Relaxed structures from a DFT study of an O vacancy near the interface of SiO2 on the polar faces of GaN

They can include metastable forms and reference structures, such as a clean host or a free molecule. Learned potentials proposed many of the starting structures, and made any amorphous part.

A reaction's end (Ga79H8N75O72Si33), relaxed in r2SCAN:
267
Lattice="11.4786 0 0 -0.4415 11.4701 0 0.483 -0.349 25.1699" pbc="T T T"
N 2.292 8.853 0.427
N 8.449 7.21 0.511
N 4.581 11.116 0.59
N 9.369 4.188 0.688
N 6.242 4.886 0.737
N 3.215 5.737 0.701
N 0.108 6.484 0.703
N 5.404 8.014 0.674
N 1.874 0.466 0.835
N 0.998 3.472 0.836
N 10.697 9.565 0.814
N 7.707 10.359 0.832
N 10.302 1.194 0.898
N 7.184 1.928 0.887
N 4.098 2.726 0.956
Ga 4.063 9.349 1.211
Ga 3.705 0.886 1.344
Ga 8.005 5.436 1.269
Ga 1.87 7.061 1.259
Ga 10.244 7.737 1.252
Ga 7.186 8.553 1.325
Ga 1.014 10.093 1.312
Ga 6.744 0.117 1.381
Ga 8.962 2.436 1.431
Ga 2.751 3.999 1.427
Ga 11.111 4.742 1.355
Ga 4.988 6.205 1.366
Ga 0.551 1.708 1.496
Ga 5.868 3.189 1.517
Ga 9.441 10.892 1.484
N 1.882 7.036 3.237
N 10.234 7.767 3.235
N 4.076 9.309 3.205
N 6.735 0.115 3.336
N 3.661 0.884 3.317
N 11.13 4.717 3.309
N 8.042 5.489 3.252
N 4.971 6.248 3.305
N 7.174 8.53 3.272
N 1.004 10.062 3.269
N 0.565 1.673 3.411
N 8.932 2.432 3.38
N 5.851 3.186 3.428
N 2.75 3.971 3.356
N 9.399 10.838 3.403
Ga 3.2 5.76 3.945
Ga 0.103 6.514 3.9
Ga 8.49 7.253 3.934
Ga 5.397 8.041 3.919
Ga 2.333 8.804 3.918
Ga 10.722 9.531 3.937
Ga 1.894 0.369 3.956
Ga 10.268 1.162 4.015
Ga 7.17 1.895 4.008
Ga 4.066 2.673 3.994
Ga 0.985 3.47 3.993
Ga 9.359 4.233 3.959
Ga 6.298 4.987 3.982
Ga 7.618 10.309 3.966
Ga 4.526 11.071 3.951
N 1.871 0.36 5.903
N 7.149 1.9 5.942
N 4.057 2.675 5.938
N 0.982 3.449 5.921
N 9.354 4.228 5.906
N 6.284 4.981 5.928
N 3.211 5.738 5.89
N 0.108 6.504 5.87
N 8.486 7.258 5.895
N 5.408 8.03 5.888
N 2.334 8.801 5.875
N 10.719 9.535 5.885
N 7.614 10.304 5.917
N 4.524 11.07 5.908
N 10.259 1.143 5.956
Ga 3.63 0.875 6.544
Ga 0.568 1.656 6.547
Ga 8.917 2.436 6.532
Ga 11.129 4.713 6.529
Ga 1.89 7.012 6.499
Ga 10.251 7.769 6.535
Ga 0.992 10.051 6.546
Ga 9.392 10.799 6.541
Ga 6.732 0.108 6.562
Ga 5.828 3.195 6.569
Ga 2.738 3.967 6.566
Ga 8.035 5.489 6.589
Ga 4.964 6.252 6.57
Ga 7.169 8.529 6.567
Ga 4.093 9.292 6.563
N 1.913 7.002 8.428
N 6.737 0.107 8.51
N 3.609 0.869 8.48
N 0.568 1.647 8.491
N 8.9 2.433 8.456
N 5.806 3.196 8.517
N 2.711 3.968 8.51
N 11.12 4.688 8.473
N 8.016 5.482 8.55
N 4.969 6.245 8.532
N 10.242 7.763 8.492
N 7.18 8.53 8.534
N 4.106 9.285 8.533
N 0.985 10.036 8.506
N 9.409 10.78 8.493
Ga 10.239 1.146 9.007
Ga 0.144 6.488 9.003
Ga 7.143 1.915 9.119
Ga 4.017 2.664 9.127
Ga 9.352 4.195 9.133
Ga 2.312 8.761 9.114
Ga 4.51 11.113 9.124
Ga 1.862 0.349 9.169
Ga 0.959 3.428 9.172
Ga 6.248 4.958 9.235
Ga 3.201 5.732 9.185
Ga 8.49 7.254 9.2
Ga 5.441 8 9.197
Ga 10.726 9.512 9.197
Ga 7.644 10.319 9.172
N 10.19 1.153 10.889
N 0.215 6.483 10.873
N 7.118 1.923 11.05
N 3.954 2.651 11.019
N 1.808 0.323 11.123
N 9.338 4.185 11.079
N 3.217 5.721 11.117
N 2.352 8.76 11.065
N 7.703 10.35 11.126
N 4.488 11.128 11.08
N 0.886 3.394 11.194
N 6.214 4.947 11.235
N 8.492 7.244 11.183
N 5.469 8.024 11.225
N 10.767 9.442 11.261
Ga 4.11 9.324 11.436
Ga 0.418 1.535 11.619
Ga 11.094 4.801 11.608
Ga 6.727 0.149 11.688
Ga 8.892 2.386 11.656
Ga 5.722 3.109 11.701
Ga 10.333 7.559 11.662
Ga 9.509 10.876 11.681
Ga 2.714 3.931 11.81
Ga 8.005 5.427 11.793
Ga 1.888 6.967 11.776
Ga 1.086 10.017 11.85
Ga 3.595 0.932 11.883
Ga 4.91 6.242 11.946
Ga 7.253 8.599 11.885
O 10.651 6.008 13.077
O 10.903 0.256 13.202
O 5.27 2.333 13.289
H 2.642 3.958 13.337
H 1.707 6.997 13.299
H 3.285 0.744 13.381
O 8.946 2.019 13.438
O 6.114 11.24 13.437
O 8.187 5.353 13.597
O 1.697 9.837 13.626
O 7.431 8.941 13.691
O 4.83 6.41 13.79
Si 9.814 0.942 14.254
Si 9.618 5.591 14.273
Si 7.063 10.358 14.381
Si 5.066 2.589 14.837
O 8.43 11.18 14.79
O 10.14 4.276 15.042
O 3.337 8.167 15.031
Si 2.394 9.441 14.974
O 6.112 3.789 15.119
H 3.593 10.615 15.147
Si 4.031 6.672 15.157
O 3.582 3.016 15.333
O 2.83 5.578 15.341
O 9.683 6.859 15.298
O 10.615 1.698 15.452
O 5.385 1.228 15.707
O 1.025 3.544 15.722
O 6.078 10.222 15.714
Si 2.535 4.091 15.934
Si 10.934 3.214 15.958
Si 4.823 11.15 16.062
O 7.489 5.867 16.181
O 1.577 9.669 16.312
Si 6.886 4.359 16.381
Si 8.629 6.999 16.502
O 4.891 6.732 16.57
O 8.258 8.578 16.687
O 7.992 3.278 16.825
O 10.546 9.955 16.869
O 10.448 3.326 17.525
O 2.727 4.2 17.518
Si 0.523 9.667 17.543
Si 9.068 9.721 17.518
O 4.247 10.859 17.523
O 5.782 4.472 17.568
O 8.144 11.038 17.721
O 9.234 6.576 17.945
Si 5.364 5.99 17.965
Si 8.934 3.227 18.146
O 0.574 8.227 18.293
O 0.959 10.86 18.555
O 6.695 6.542 18.767
Si 2.813 4.942 18.931
O 8.662 1.861 18.958
O 4.114 5.922 18.981
O 9.45 9.269 19.034
Si 4.915 -0.115 19.073
Si 8.062 0.365 19.055
O 8.482 4.441 19.136
Si 8.233 6.05 19.116
O 6.462 0.333 19.15
O 1.508 5.866 19.189
O 4.025 1.218 19.293
Si 1.037 7.357 19.596
O 2.957 3.726 19.966
O 4.07 10.098 20.026
Si 1.234 -0.064 20.088
O 2.306 8.123 20.23
O 1.677 1.478 20.285
Si 3.161 2.169 20.303
Si 9.488 10.153 20.401
O 8.171 11.086 20.389
O 8.665 6.687 20.522
O 10.731 11.181 20.501
O 11.292 7.182 20.66
Si 2.906 9.433 20.965
O 1.73 10.542 21.073
Si 9.849 7.413 21.35
O 9.578 9.003 21.512
O 3.988 2.233 21.68
O 5.354 0.049 22.322
O 3.264 8.963 22.48
Si 4.84 1.483 22.814
O 9.727 6.787 22.864
O 5.741 8.956 23.387
O 4.928 4.473 23.489
O 11.07 4.576 23.526
O 2.332 5.038 23.54
O 1.144 7.636 23.477
O 6.054 2.237 23.585
O 9.77 2.227 23.601
O 8.37 4.424 23.611
O 6.988 6.564 23.64
O 1.112 1.184 23.708
O 7.781 -0.249 23.785
O 4.281 6.909 23.782
O 8.322 8.638 23.811
Si 2.292 8.701 23.781
Ga 5.595 10.693 23.773
O 9.904 10.657 23.816
O 3.69 1.026 23.932
Ga 0.764 5.891 23.918
Si 8.541 7.054 23.945
O 1.624 10.193 23.864
Si 9.791 3.766 24.035
Ga 6.611 4.012 23.964
Ga 10.848 0.897 24.1
Si 3.78 5.381 24.075
Si 5.742 7.556 24.073
Si 2.3 0.274 24.247
Si 8.438 10.171 24.235
H 7.636 1.547 25.031
H 1.489 3.068 24.982
H 11.125 9.335 24.968
H 4.664 2.404 25.112

A reaction's end (Ga79H8N75O72Si33), relaxed in r2SCAN:
267
Lattice="11.4786 0 0 -0.4415 11.4701 0 0.483 -0.349 25.1699" pbc="T T T"
N 2.301 8.874 0.433
N 8.466 7.228 0.507
N 4.6 11.141 0.601
N 9.384 4.207 0.703
N 6.254 4.908 0.741
N 3.226 5.761 0.718
N 0.119 6.504 0.722
N 5.419 8.04 0.684
N 1.891 0.486 0.849
N 10.714 9.591 0.828
N 7.728 10.38 0.838
N 10.319 1.213 0.907
N 7.202 1.951 0.895
N 1.014 3.495 0.852
N 4.117 2.751 0.966
Ga 4.077 9.374 1.211
Ga 3.724 0.91 1.346
Ga 8.019 5.46 1.268
Ga 1.882 7.088 1.264
Ga 10.257 7.762 1.256
Ga 7.206 8.575 1.324
Ga 1.032 10.116 1.323
Ga 6.765 0.138 1.384
Ga 8.982 2.456 1.439
Ga 2.768 4.023 1.437
Ga 11.124 4.764 1.367
Ga 5.004 6.231 1.368
Ga 0.567 1.729 1.503
Ga 5.888 3.214 1.524
Ga 9.458 10.915 1.496
N 1.903 7.075 3.246
N 10.256 7.805 3.246
N 4.098 9.345 3.214
N 6.763 0.147 3.345
N 3.686 0.918 3.329
N 11.151 4.75 3.326
N 8.066 5.524 3.259
N 4.995 6.284 3.309
N 7.199 8.564 3.278
N 1.027 10.098 3.283
N 0.589 1.706 3.424
N 8.96 2.463 3.391
N 5.88 3.219 3.438
N 2.773 4.006 3.37
N 9.424 10.873 3.419
Ga 3.224 5.803 3.942
Ga 0.125 6.553 3.903
Ga 8.514 7.289 3.942
Ga 5.423 8.078 3.919
Ga 2.356 8.844 3.927
Ga 1.919 0.406 3.965
Ga 10.295 1.195 4.031
Ga 7.201 1.926 4.013
Ga 4.094 2.708 3.995
Ga 1.006 3.502 3.999
Ga 9.379 4.265 3.967
Ga 6.323 5.026 3.982
Ga 10.747 9.569 3.951
Ga 7.645 10.341 3.978
Ga 4.553 11.106 3.955
N 1.905 0.41 5.92
N 4.094 2.722 5.944
N 1.008 3.491 5.934
N 9.377 4.265 5.92
N 6.316 5.031 5.931
N 3.242 5.798 5.888
N 0.135 6.554 5.875
N 8.516 7.303 5.908
N 5.44 8.078 5.891
N 2.362 8.856 5.887
N 10.756 9.586 5.905
N 7.652 10.347 5.935
N 4.561 11.115 5.918
N 10.297 1.186 5.979
N 7.191 1.939 5.95
Ga 3.669 0.921 6.542
Ga 2.771 4.028 6.538
Ga 11.153 4.766 6.522
Ga 1.916 7.067 6.502
Ga 10.28 7.821 6.545
Ga 6.77 0.151 6.574
Ga 0.603 1.698 6.57
Ga 8.954 2.471 6.555
Ga 5.876 3.241 6.555
Ga 8.066 5.535 6.599
Ga 4.997 6.305 6.573
Ga 7.197 8.572 6.581
Ga 4.125 9.336 6.568
Ga 1.027 10.105 6.569
Ga 9.428 10.844 6.567
N 1.938 7.075 8.43
N 6.785 0.156 8.528
N 3.668 0.932 8.49
N 0.619 1.701 8.538
N 8.944 2.461 8.49
N 5.87 3.25 8.502
N 2.751 4.051 8.475
N 11.144 4.754 8.464
N 5.006 6.307 8.539
N 10.276 7.833 8.501
N 7.207 8.58 8.55
N 4.142 9.338 8.534
N 1.033 10.117 8.543
N 9.456 10.833 8.525
N 8.052 5.53 8.566
Ga 4.07 2.758 9.05
Ga 0.17 6.555 9.005
Ga 10.284 1.186 9.062
Ga 7.178 1.961 9.147
Ga 1.006 3.523 9.126
Ga 9.387 4.234 9.14
Ga 2.356 8.825 9.141
Ga 4.561 11.149 9.121
Ga 1.941 0.415 9.191
Ga 6.277 5.011 9.235
Ga 3.231 5.813 9.175
Ga 8.526 7.311 9.208
Ga 5.465 8.063 9.232
Ga 10.779 9.57 9.238
Ga 7.689 10.36 9.193
N 4.003 2.8 10.93
N 0.232 6.548 10.872
N 10.29 1.188 10.973
N 7.143 1.963 11.1
N 0.947 3.522 11.135
N 9.373 4.202 11.082
N 3.238 5.822 11.103
N 2.386 8.838 11.076
N 7.757 10.387 11.137
N 4.542 11.183 11.077
N 6.225 4.982 11.243
N 8.527 7.296 11.189
N 1.958 0.453 11.255
N 5.482 8.093 11.259
N 10.855 9.505 11.285
Ga 0.54 1.696 11.488
Ga 11.114 4.873 11.597
Ga 4.121 9.398 11.557
Ga 6.799 0.164 11.728
Ga 3.775 1.078 11.731
Ga 8.941 2.414 11.717
Ga 5.736 3.142 11.71
Ga 10.368 7.625 11.68
Ga 2.753 4.053 11.771
Ga 8.029 5.467 11.754
Ga 1.9 7.053 11.779
Ga 9.551 10.884 11.761
Ga 7.276 8.641 11.916
Ga 4.93 6.3 11.966
Ga 1.175 10.093 11.96
O 10.641 6.011 13.075
O 4.854 2.018 13.169
H 2.703 3.98 13.292
H 1.652 7.092 13.29
O 10.712 -0.021 13.375
O 8.852 1.879 13.443
O 6.017 11.136 13.413
O 8.161 5.3 13.54
O 2.143 10.138 13.563
O 7.419 8.925 13.717
O 4.804 6.305 13.796
Si 9.585 5.535 14.235
Si 9.675 0.807 14.333
Si 6.917 10.289 14.457
Si 4.871 2.33 14.789
O 6.067 3.442 14.925
O 10.057 4.171 14.938
O 3.28 8.117 14.91
Si 2.662 9.624 15.037
O 8.2 11.18 14.954
Si 3.953 6.657 15.127
O 3.466 2.967 15.254
O 2.769 5.532 15.327
O 9.608 6.763 15.288
O 10.535 1.621 15.453
O 5.092 0.978 15.628
O 0.927 3.518 15.626
O 5.878 10.073 15.694
Si 10.851 3.15 15.905
Si 2.439 4.044 15.889
H 1.72 0.957 16.033
O 7.377 5.706 16.041
Si 4.463 10.85 15.972
O 1.454 9.549 16.133
Si 6.765 4.183 16.192
Si 8.498 6.846 16.447
O 4.813 6.714 16.541
H 2.112 0.889 16.659
O 8.142 8.421 16.666
O 7.883 3.167 16.751
O 10.458 9.803 16.826
O 5.599 4.349 17.31
Si 0.486 9.547 17.417
O 10.346 3.296 17.458
O 2.589 4.069 17.477
Si 8.986 9.561 17.476
O 4.13 10.715 17.555
O 8.061 10.871 17.689
Si 5.271 5.849 17.858
O 9.114 6.381 17.87
Si 8.833 3.113 18.07
O 0.56 8.125 18.224
O 0.912 10.731 18.467
O 6.604 6.328 18.698
O 8.613 1.722 18.846
Si 2.718 4.815 18.887
O 4.048 5.75 18.903
Si 7.99 0.238 18.991
O 9.36 9.105 18.994
Si 4.856 -0.222 19.05
O 6.398 0.241 19.126
O 8.372 4.275 19.114
Si 8.144 5.884 19.074
O 1.438 5.763 19.16
O 3.984 1.126 19.293
Si 0.993 7.27 19.54
O 2.851 3.606 19.93
Si 1.173 -0.204 19.999
O 4.031 10.02 20.061
O 1.623 1.334 20.249
O 2.276 7.995 20.206
Si 3.092 2.057 20.282
Si 9.414 10.037 20.328
O 8.11 10.983 20.336
O 10.664 11.055 20.396
O 8.61 6.554 20.462
O 11.234 7.119 20.601
Si 2.848 9.326 20.932
O 1.631 10.389 21.011
Si 9.781 7.324 21.28
O 9.487 8.908 21.465
O 3.914 2.178 21.669
O 5.345 0.049 22.329
O 3.221 8.899 22.46
Si 4.824 1.488 22.797
O 9.677 6.744 22.819
O 5.735 8.977 23.4
O 6.048 2.253 23.549
O 4.92 4.479 23.506
O 11.074 4.592 23.543
O 1.092 7.671 23.526
O 9.78 2.237 23.622
O 8.369 4.423 23.63
O 2.331 5.073 23.558
O 6.987 6.58 23.649
O 1.129 1.211 23.731
O 7.799 -0.233 23.795
O 4.293 6.923 23.802
O 8.339 8.649 23.821
Si 2.275 8.713 23.78
Ga 5.611 10.718 23.771
O 9.925 10.667 23.817
Ga 0.759 5.914 23.93
Si 8.545 7.063 23.933
O 1.653 10.223 23.861
O 3.709 1.051 23.961
Si 9.797 3.778 24.047
Ga 6.608 4.016 23.959
Ga 10.865 0.908 24.102
Si 3.783 5.401 24.09
Si 5.749 7.577 24.082
Si 8.458 10.184 24.235
Si 2.318 0.298 24.26
H 7.661 1.57 25.039
H 1.504 3.092 24.998
H 11.141 9.36 24.981
H 4.678 2.427 25.121

A reaction's end (Ga79H8N75O72Si33), relaxed in r2SCAN:
267
Lattice="11.4786 0 0 -0.4415 11.4701 0 0.483 -0.349 25.1699" pbc="T T T"
N 2.295 8.843 0.409
N 8.447 7.193 0.504
N 4.58 11.105 0.6
N 9.369 4.175 0.685
N 6.237 4.87 0.728
N 3.208 5.724 0.702
N 0.104 6.477 0.695
N 5.399 7.999 0.676
N 1.879 0.458 0.811
N 0.996 3.463 0.83
N 10.7 9.559 0.803
N 7.708 10.342 0.834
N 10.301 1.182 0.891
N 7.185 1.916 0.882
N 4.096 2.714 0.951
Ga 1.867 7.059 1.243
Ga 10.242 7.731 1.238
Ga 4.059 9.336 1.204
Ga 3.701 0.876 1.34
Ga 11.109 4.735 1.345
Ga 8.001 5.422 1.256
Ga 7.185 8.537 1.317
Ga 1.02 10.086 1.291
Ga 6.747 0.106 1.377
Ga 8.964 2.425 1.422
Ga 2.747 3.988 1.423
Ga 4.984 6.19 1.356
Ga 0.553 1.696 1.478
Ga 5.866 3.176 1.508
Ga 9.443 10.882 1.478
N 8.043 5.487 3.243
N 1.88 7.044 3.228
N 10.234 7.772 3.225
N 4.072 9.311 3.204
N 6.735 0.116 3.336
N 3.657 0.884 3.317
N 11.13 4.718 3.304
N 4.969 6.248 3.296
N 7.171 8.53 3.268
N 1.004 10.068 3.257
N 0.567 1.672 3.399
N 8.937 2.432 3.373
N 5.852 3.183 3.421
N 2.748 3.972 3.355
N 9.401 10.841 3.401
Ga 3.196 5.768 3.929
Ga 0.103 6.52 3.885
Ga 8.492 7.254 3.918
Ga 5.393 8.042 3.905
Ga 2.327 8.812 3.913
Ga 10.726 9.536 3.93
Ga 4.524 11.073 3.942
Ga 1.89 0.371 3.955
Ga 10.273 1.166 4.008
Ga 7.178 1.897 3.999
Ga 4.067 2.673 3.984
Ga 0.98 3.466 3.984
Ga 9.359 4.232 3.953
Ga 6.298 4.99 3.962
Ga 7.62 10.31 3.957
N 1.868 0.376 5.912
N 7.165 1.914 5.937
N 4.062 2.686 5.933
N 0.976 3.452 5.917
N 9.353 4.233 5.905
N 6.285 4.997 5.908
N 3.207 5.76 5.876
N 0.107 6.522 5.856
N 8.488 7.268 5.879
N 5.4 8.044 5.876
N 2.326 8.825 5.878
N 10.725 9.553 5.885
N 7.615 10.317 5.913
N 4.521 11.083 5.906
N 10.269 1.158 5.953
Ga 6.731 0.127 6.543
Ga 3.628 0.888 6.538
Ga 8.934 2.439 6.545
Ga 5.841 3.212 6.538
Ga 2.733 3.988 6.531
Ga 11.131 4.733 6.512
Ga 1.884 7.034 6.491
Ga 10.25 7.787 6.522
Ga 7.167 8.534 6.541
Ga 9.396 10.821 6.532
Ga 0.567 1.665 6.572
Ga 8.034 5.502 6.573
Ga 4.964 6.264 6.551
Ga 4.087 9.304 6.556
Ga 0.99 10.073 6.567
N 11.127 4.728 8.45
N 1.906 7.041 8.422
N 6.731 0.143 8.499
N 3.617 0.895 8.488
N 0.574 1.66 8.535
N 8.93 2.436 8.483
N 5.829 3.225 8.486
N 2.708 4.004 8.466
N 8.012 5.501 8.534
N 4.973 6.263 8.514
N 10.237 7.798 8.477
N 7.171 8.536 8.501
N 4.097 9.307 8.538
N 0.979 10.079 8.548
N 9.402 10.813 8.48
Ga 4.033 2.723 9.042
Ga 0.134 6.527 9
Ga 10.255 1.142 9.089
Ga 7.154 1.952 9.109
Ga 9.364 4.228 9.107
Ga 3.198 5.764 9.15
Ga 2.301 8.788 9.139
Ga 7.631 10.326 9.103
Ga 4.517 11.127 9.098
Ga 1.884 0.383 9.222
Ga 0.962 3.472 9.156
Ga 6.249 4.979 9.229
Ga 8.492 7.273 9.183
Ga 5.437 8.016 9.181
Ga 10.696 9.546 9.203
N 3.976 2.755 10.928
N 0.194 6.554 10.87
N 10.237 1.12 11.003
N 9.352 4.233 11.034
N 7.641 10.341 11.025
N 7.129 1.972 11.059
N 0.901 3.481 11.139
N 3.219 5.767 11.066
N 2.331 8.799 11.103
N 4.505 11.145 11.098
N 1.922 0.38 11.249
N 6.204 4.954 11.249
N 8.486 7.263 11.162
N 5.455 8.043 11.211
N 10.688 9.513 11.244
Ga 4.095 9.33 11.448
Ga 6.757 0.169 11.611
Ga 8.928 2.447 11.634
Ga 11.091 4.864 11.601
Ga 3.711 1.044 11.701
Ga 0.5 1.659 11.725
Ga 5.706 3.117 11.718
Ga 10.319 7.61 11.7
Ga 9.369 10.853 11.708
Ga 2.705 4.011 11.763
Ga 8.008 5.445 11.774
Ga 1.876 6.983 11.782
Ga 7.239 8.604 11.834
Ga 4.89 6.262 11.94
Ga 1.003 10.025 11.892
O 10.609 6.059 13.078
O 4.888 2.072 13.201
H 2.712 3.927 13.288
H 1.72 6.758 13.278
O 6.807 -0.02 13.383
O 11.625 1.184 13.447
O 9.15 2.324 13.421
O 8.17 5.335 13.57
O 7.545 9.053 13.6
O 0.963 9.378 13.6
O 4.771 6.428 13.764
O 9.007 11.222 13.825
Si 10.165 1.296 14.116
Si 7.45 10.567 14.162
Si 9.573 5.645 14.282
H 2.883 10.6 14.464
Si 4.967 2.411 14.815
O 3.079 8.119 14.844
Si 2.071 9.401 14.777
O 6.105 3.586 14.943
O 10.119 4.399 15.136
Si 3.881 6.714 15.085
H 4.682 10.072 15.239
O 3.522 2.932 15.336
O 2.792 5.503 15.288
O 9.543 6.948 15.263
O 10.382 1.782 15.645
O 5.386 1.12 15.678
O 0.952 3.508 15.74
O 6.975 10.791 15.696
Si 2.48 4.037 15.916
Si 5.378 11.063 16.04
Si 10.854 3.298 16.062
O 7.392 5.823 16.073
Si 6.791 4.297 16.235
O 1.417 9.552 16.239
O 4.764 6.84 16.491
Si 8.507 6.966 16.495
O 8.129 8.52 16.837
O 7.884 3.285 16.862
O 10.417 9.881 16.945
O 5.597 4.494 17.317
O 2.648 4.17 17.493
Si 0.444 9.562 17.509
O 10.358 3.461 17.612
O 4.931 10.804 17.576
Si 8.975 9.647 17.666
Si 5.273 6.009 17.823
O 9.146 6.446 17.892
O 8.109 10.982 17.967
Si 8.836 3.253 18.189
O 0.502 8.121 18.278
O 0.958 10.741 18.512
O 6.613 6.498 18.661
Si 2.806 4.893 18.905
O 4.07 5.914 18.893
O 8.694 1.875 19.01
Si 5.118 -0.178 19.107
Si 8.133 6.026 19.098
O 4.085 1.084 19.183
O 8.32 4.417 19.207
O 1.501 5.788 19.246
O 9.423 9.191 19.162
Si 8.126 0.388 19.277
O 6.55 0.41 19.566
Si 1.007 7.292 19.587
O 3.073 3.651 19.886
Si 1.316 -0.123 20.02
O 4.161 9.994 19.972
O 1.738 1.435 20.144
Si 3.243 2.077 20.18
O 2.263 8.11 20.191
O 8.593 6.724 20.475
Si 9.572 10.118 20.498
O 10.851 11.095 20.535
O 8.327 11.136 20.584
O 11.259 7.091 20.651
Si 2.963 9.385 20.907
O 1.868 10.568 21.021
Si 9.819 7.365 21.327
O 4.048 2.14 21.576
O 9.654 8.954 21.597
O 5.316 -0.023 22.352
O 3.272 8.887 22.431
Si 4.847 1.447 22.776
O 9.676 6.714 22.833
O 5.735 8.932 23.398
O 6.071 2.202 23.537
O 4.905 4.42 23.505
O 11.068 4.558 23.529
O 2.32 5.026 23.541
O 1.129 7.635 23.477
O 9.762 2.209 23.602
O 8.36 4.398 23.616
O 6.974 6.536 23.642
O 1.102 1.167 23.697
Si 2.303 8.686 23.738
O 7.776 -0.27 23.798
O 4.282 6.875 23.78
O 8.318 8.611 23.817
O 1.675 10.194 23.822
O 9.9 10.637 23.819
Ga 5.593 10.666 23.792
O 3.674 1.078 23.906
Ga 6.602 3.973 23.946
Ga 0.755 5.886 23.904
Si 8.528 7.024 23.933
Si 9.787 3.749 24.03
Ga 10.843 0.878 24.088
Si 3.77 5.353 24.076
Si 5.735 7.53 24.075
Si 2.312 0.277 24.216
Si 8.436 10.146 24.233
H 7.639 1.532 25.026
H 1.49 3.066 24.975
H 11.123 9.329 24.956
H 4.642 2.387 25.104
